Relaxed structures from a DFT study of these cases:
- dichlorobis(cyclopentadienyl)hafnium adsorbed on TiN(111), with a full layer of O in the places of the next N, and H on one O in three
- the reaction O-H* + HfCp2Cl2 → O-Hf(C5H5)2Cl* + HCl (HfCp2Cl2 = dichlorobis(cyclopentadienyl)hafnium) on TiN(111), with a full layer of O in the places of the next N, and H on one O in three
- the reaction O-H* + HfCp2Cl2 → O-Hf(C5H5)Cl2* + CpH (HfCp2Cl2 = dichlorobis(cyclopentadienyl)hafnium) on TiN(111), with a full layer of O in the places of the next N, and H on one O in three

They can include metastable forms and reference structures, such as a clean host or a free molecule. Learned potentials proposed many of the starting structures, and made any amorphous part.

A slab (C5Cl2H8HfN36O24Ti48), relaxed in r2SCAN+rVV10 with the first 48 atoms held:
124
Lattice="10.3475 0 0 -5.1737 8.9612 0 0 0 32.5" pbc="T T F"
O 1.725 0 6
O 6.898 0 6
O -0.862 1.494 6
O 4.312 1.494 6
O 1.725 2.987 6
O 6.898 2.987 6
O -0.862 4.481 6
O 4.312 4.481 6
O -3.449 5.974 6
O 1.725 5.974 6
O -0.862 7.468 6
O 4.312 7.468 6
Ti 3.449 0 6.95
Ti 8.623 0 6.95
Ti 0.862 1.494 6.95
Ti 6.036 1.494 6.95
Ti -1.725 2.987 6.95
Ti 3.449 2.987 6.95
Ti 0.862 4.481 6.95
Ti 6.036 4.481 6.95
Ti -1.725 5.974 6.95
Ti 3.449 5.974 6.95
Ti -4.312 7.468 6.95
Ti 0.862 7.468 6.95
N 0 0 8.17
N 5.174 0 8.17
N 2.587 1.494 8.17
N 7.761 1.494 8.17
N 0 2.987 8.17
N 5.174 2.987 8.17
N -2.587 4.481 8.17
N 2.587 4.481 8.17
N 0 5.974 8.17
N 5.174 5.974 8.17
N -2.587 7.468 8.17
N 2.587 7.468 8.17
Ti 1.725 0 9.389
Ti 6.898 0 9.389
Ti -0.862 1.494 9.389
Ti 4.312 1.494 9.389
Ti 1.725 2.987 9.389
Ti 6.898 2.987 9.389
Ti -0.862 4.481 9.389
Ti 4.312 4.481 9.389
Ti -3.449 5.974 9.389
Ti 1.725 5.974 9.389
Ti -0.862 7.468 9.389
Ti 4.312 7.468 9.389
N 0.86 1.501 10.616
N 6.035 1.492 10.616
N -1.72 2.988 10.622
N 3.456 2.983 10.609
N 0.856 4.48 10.611
N 6.036 4.47 10.606
N -1.727 5.978 10.617
N 3.448 5.976 10.601
N -4.307 7.47 10.61
N 0.86 7.468 10.609
N -1.728 8.959 10.622
N 3.448 8.96 10.605
Ti 0.003 0.006 11.827
Ti 2.585 1.509 11.848
Ti 7.767 1.484 11.835
Ti 2.582 4.469 11.817
Ti 7.746 4.485 11.843
Ti -0.008 5.973 11.845
Ti 5.185 5.965 11.808
Ti 2.582 7.474 11.833
Ti 0.001 8.949 11.841
Ti 0.013 3.004 11.854
Ti 5.179 2.979 11.854
Ti -2.604 7.467 11.854
N 4.324 4.454 13.035
N 1.7 5.982 13.026
N 4.312 7.491 13.02
N 4.314 1.502 13.08
N 9.484 1.49 13.074
N 1.71 2.99 13.079
N 6.885 2.985 13.073
N -0.858 4.467 13.079
N -3.443 5.983 13.074
N -0.865 7.468 13.087
N 1.734 8.949 13.074
N -3.438 8.95 13.072
Ti 3.452 5.957 14.089
Ti 5.959 7.452 14.234
Ti 8.622 0.002 14.312
Ti 3.494 0.067 14.276
Ti 0.892 1.412 14.253
Ti 6.072 1.429 14.27
Ti 3.38 3.003 14.263
Ti 8.541 2.984 14.253
Ti 0.924 4.54 14.251
Ti 6.059 4.546 14.254
Ti -1.671 5.909 14.274
Ti 0.862 7.466 14.287
O 10.34 0.003 15.229
O 2.582 1.504 15.26
O 7.773 1.478 15.265
O 5.178 2.978 15.324
O 7.747 4.48 15.257
O 0.004 5.975 15.256
O 5.045 5.958 15.323
O 0.007 8.945 15.272
O 0.003 2.985 15.389
O 2.657 4.603 15.38
O 2.697 7.355 15.374
O -2.618 7.462 15.391
H 5.118 3.174 16.304
H -2.787 7.46 16.346
H -0.01 2.914 16.35
Hf 3.485 6.078 17.039
H 0.769 7.707 17.215
H 0.492 5.054 17.339
Cl 4.752 4.111 17.909
C 1.177 5.634 17.932
C 1.315 7.042 17.866
Cl 5.256 7.525 17.851
C 2.311 7.423 18.786
C 2.074 5.153 18.908
H 2.674 8.425 18.948
H 2.224 4.12 19.178
C 2.787 6.254 19.428
H 3.585 6.21 20.152

A slab (C10ClH13HfN36O24Ti48), relaxed in r2SCAN+rVV10 with the first 48 atoms held:
133
Lattice="10.3475 0 0 -5.1737 8.9612 0 0 0 32.5" pbc="T T F"
O 1.725 0 6
O 6.898 0 6
O -0.862 1.494 6
O 4.311 1.494 6
O 1.725 2.987 6
O 6.898 2.987 6
O -0.862 4.481 6
O 4.311 4.481 6
O -3.449 5.974 6
O 1.725 5.974 6
O -0.862 7.468 6
O 4.312 7.468 6
Ti 3.449 0 6.95
Ti 8.623 0 6.95
Ti 0.862 1.494 6.95
Ti 6.036 1.494 6.95
Ti -1.725 2.987 6.95
Ti 3.449 2.987 6.95
Ti 0.862 4.481 6.95
Ti 6.036 4.481 6.95
Ti -1.725 5.974 6.95
Ti 3.449 5.974 6.95
Ti -4.311 7.468 6.95
Ti 0.862 7.468 6.95
N 0 0 8.17
N 5.174 0 8.17
N 2.587 1.494 8.17
N 7.761 1.494 8.17
N 0 2.987 8.17
N 5.174 2.987 8.17
N -2.587 4.481 8.17
N 2.587 4.481 8.17
N 0 5.974 8.17
N 5.174 5.974 8.17
N -2.587 7.468 8.17
N 2.587 7.468 8.17
Ti 1.725 0 9.389
Ti 6.898 0 9.389
Ti -0.862 1.494 9.389
Ti 4.311 1.494 9.389
Ti 1.725 2.987 9.389
Ti 6.898 2.987 9.389
Ti -0.862 4.481 9.389
Ti 4.311 4.481 9.389
Ti -3.449 5.974 9.389
Ti 1.725 5.974 9.389
Ti -0.862 7.468 9.389
Ti 4.312 7.468 9.389
N 8.618 0.002 10.615
N 0.859 1.5 10.61
N 6.041 1.491 10.617
N -1.721 2.982 10.617
N 3.46 2.985 10.612
N 0.858 4.478 10.614
N 6.034 4.472 10.61
N -1.73 5.972 10.613
N 3.444 5.979 10.61
N 0.863 7.467 10.61
N 6.031 7.472 10.609
N -1.722 8.959 10.614
Ti -0.006 0.016 11.84
Ti 5.18 0.001 11.845
Ti 2.578 1.498 11.825
Ti 7.762 1.501 11.839
Ti 2.587 4.469 11.823
Ti -0.009 5.982 11.814
Ti 5.176 5.964 11.808
Ti -2.6 7.465 11.827
Ti 0.001 2.988 11.863
Ti 5.192 2.967 11.855
Ti 7.753 4.468 11.852
Ti 2.579 7.474 11.857
N -3.438 5.992 13.05
N 4.298 7.461 13.049
N 4.326 1.508 13.071
N 9.475 1.495 13.086
N 1.71 2.984 13.063
N 6.886 2.98 13.076
N -0.864 4.458 13.069
N 4.307 4.488 13.059
N 1.723 5.978 13.058
N -0.858 7.459 13.066
N -3.432 8.955 13.053
N 1.726 8.952 13.069
Ti 3.497 0.061 14.232
Ti 0.908 1.432 14.233
Ti 3.36 2.997 14.235
Ti 0.903 4.539 14.242
Ti 6.072 4.56 14.214
Ti -1.683 5.896 14.245
Ti 5.965 7.463 14.215
Ti 6.091 1.433 14.257
Ti 8.555 2.973 14.261
Ti 3.451 5.977 14.31
Ti 0.857 7.453 14.317
Ti 3.447 8.957 14.279
O 7.74 4.491 15.243
O -5.154 8.952 15.204
O 2.599 1.488 15.266
O 5.171 3.037 15.339
O 2.597 4.484 15.26
O -0.008 5.972 15.266
O 5.167 5.98 15.259
O 2.576 7.453 15.268
O -0.009 8.926 15.255
O 0.004 2.997 15.381
O -2.593 7.464 15.37
O 7.752 1.409 15.651
H -0.124 3.121 16.337
H 5.202 3.179 16.289
H -2.614 7.44 16.333
H 4.686 1.372 16.811
H 4.291 7.685 16.896
H 0.611 0.956 17.164
C 5.242 1.367 17.728
C 4.307 8.351 17.74
Hf 7.825 1.269 17.776
C -0.088 0.565 17.884
Cl -1.732 3.553 18.015
H 0.277 8.136 18.032
H 5.556 3.514 18.267
C 5.631 0.178 18.392
C 5.665 2.462 18.496
C 3.551 8.184 18.917
H 2.866 7.372 19.107
C -0.348 1.1 19.164
C 6.209 0.552 19.623
H 0.076 2.006 19.567
C 6.288 1.956 19.669
C 9.058 0.281 19.804
H 1.386 8.835 20.382
H 6.727 2.55 20.455
H 8.663 0.443 20.793

A slab (C10ClH13HfN36O24Ti48), relaxed in r2SCAN+rVV10 with the first 48 atoms held:
133
Lattice="10.3475 0 0 -5.1737 8.9612 0 0 0 32.5" pbc="T T F"
O 1.725 0 6
O 6.898 0 6
O -0.862 1.494 6
O 4.312 1.494 6
O 1.725 2.987 6
O 6.898 2.987 6
O -0.862 4.481 6
O 4.312 4.481 6
O -3.449 5.974 6
O 1.725 5.974 6
O -0.862 7.468 6
O 4.312 7.468 6
Ti 3.449 0 6.95
Ti 8.623 0 6.95
Ti 0.862 1.494 6.95
Ti 6.036 1.494 6.95
Ti -1.725 2.987 6.95
Ti 3.449 2.987 6.95
Ti 0.862 4.481 6.95
Ti 6.036 4.481 6.95
Ti -1.725 5.974 6.95
Ti 3.449 5.974 6.95
Ti -4.312 7.468 6.95
Ti 0.862 7.468 6.95
N 0 0 8.169
N 5.174 0 8.169
N 2.587 1.494 8.169
N 7.761 1.494 8.169
N 0 2.987 8.169
N 5.174 2.987 8.169
N -2.587 4.481 8.169
N 2.587 4.481 8.169
N 0 5.974 8.169
N 5.174 5.974 8.169
N -2.587 7.468 8.169
N 2.587 7.468 8.169
Ti 1.725 0 9.389
Ti 6.898 0 9.389
Ti -0.862 1.494 9.389
Ti 4.312 1.494 9.389
Ti 1.725 2.987 9.389
Ti 6.898 2.987 9.389
Ti -0.862 4.481 9.389
Ti 4.312 4.481 9.389
Ti -3.449 5.974 9.389
Ti 1.725 5.974 9.389
Ti -0.862 7.468 9.389
Ti 4.312 7.468 9.389
N 8.619 0.004 10.617
N 0.857 1.499 10.607
N 6.042 1.49 10.617
N 3.461 2.984 10.61
N 8.624 2.983 10.618
N 0.856 4.479 10.611
N 6.036 4.473 10.611
N -1.732 5.971 10.615
N 3.446 5.983 10.608
N -4.315 7.473 10.61
N 0.863 7.468 10.61
N -1.721 8.956 10.614
Ti -0.004 0.013 11.84
Ti 5.179 0.001 11.846
Ti 2.576 1.492 11.814
Ti 7.759 1.503 11.843
Ti 2.588 4.473 11.804
Ti -0.01 5.985 11.812
Ti 5.18 5.966 11.809
Ti -2.599 7.464 11.835
Ti -0.002 2.988 11.863
Ti 5.194 2.967 11.855
Ti 7.753 4.466 11.859
Ti 2.58 7.479 11.861
N 1.703 2.984 13.046
N 4.307 4.492 13.047
N 1.721 5.981 13.05
N 4.33 1.504 13.066
N 9.477 1.493 13.087
N 6.886 2.98 13.085
N -0.866 4.458 13.071
N -3.439 5.99 13.059
N -0.857 7.461 13.073
N 4.302 7.464 13.05
N -3.429 8.951 13.057
N 1.725 8.956 13.075
Ti 3.502 0.069 14.24
Ti 0.909 1.423 14.239
Ti 3.354 2.994 14.197
Ti 0.905 4.544 14.231
Ti 6.072 4.557 14.218
Ti -1.683 5.891 14.25
Ti 5.964 7.468 14.223
Ti 8.628 0.005 14.284
Ti 6.096 1.434 14.269
Ti 8.557 2.97 14.276
Ti 3.449 5.971 14.296
Ti 0.85 7.463 14.322
O 0.032 0.006 15.244
O 2.599 4.48 15.244
O 2.569 7.443 15.239
O 2.601 1.499 15.253
O 0.031 2.992 15.323
O 5.117 3.033 15.312
O 7.743 4.484 15.278
O -0.002 5.97 15.264
O 5.162 5.977 15.258
O -0.008 8.942 15.288
O -2.588 7.464 15.372
O 7.81 1.402 15.683
H 4.924 3.184 16.242
H 0 3.017 16.304
H -2.598 7.446 16.334
H 4.258 7.572 16.672
H 5.03 1.402 17.006
H 6.414 3.818 17.178
C 4.023 7.998 17.622
Hf 7.971 1.252 17.804
C 5.581 1.814 17.837
C 6.272 3.058 17.932
H 2.003 7.157 18.02
H 0.626 0.282 18.055
Cl -0.657 2.979 18.168
C 2.829 7.772 18.35
C 4.851 8.841 18.374
C 5.789 1.112 19.04
C 6.872 3.112 19.207
H 5.393 0.134 19.264
C 9.368 0.149 19.607
H 7.488 3.916 19.571
C 2.973 8.413 19.604
C 6.592 1.917 19.887
H 9.738 0.785 20.396
H 2.253 8.399 20.405
H 6.937 1.661 20.876
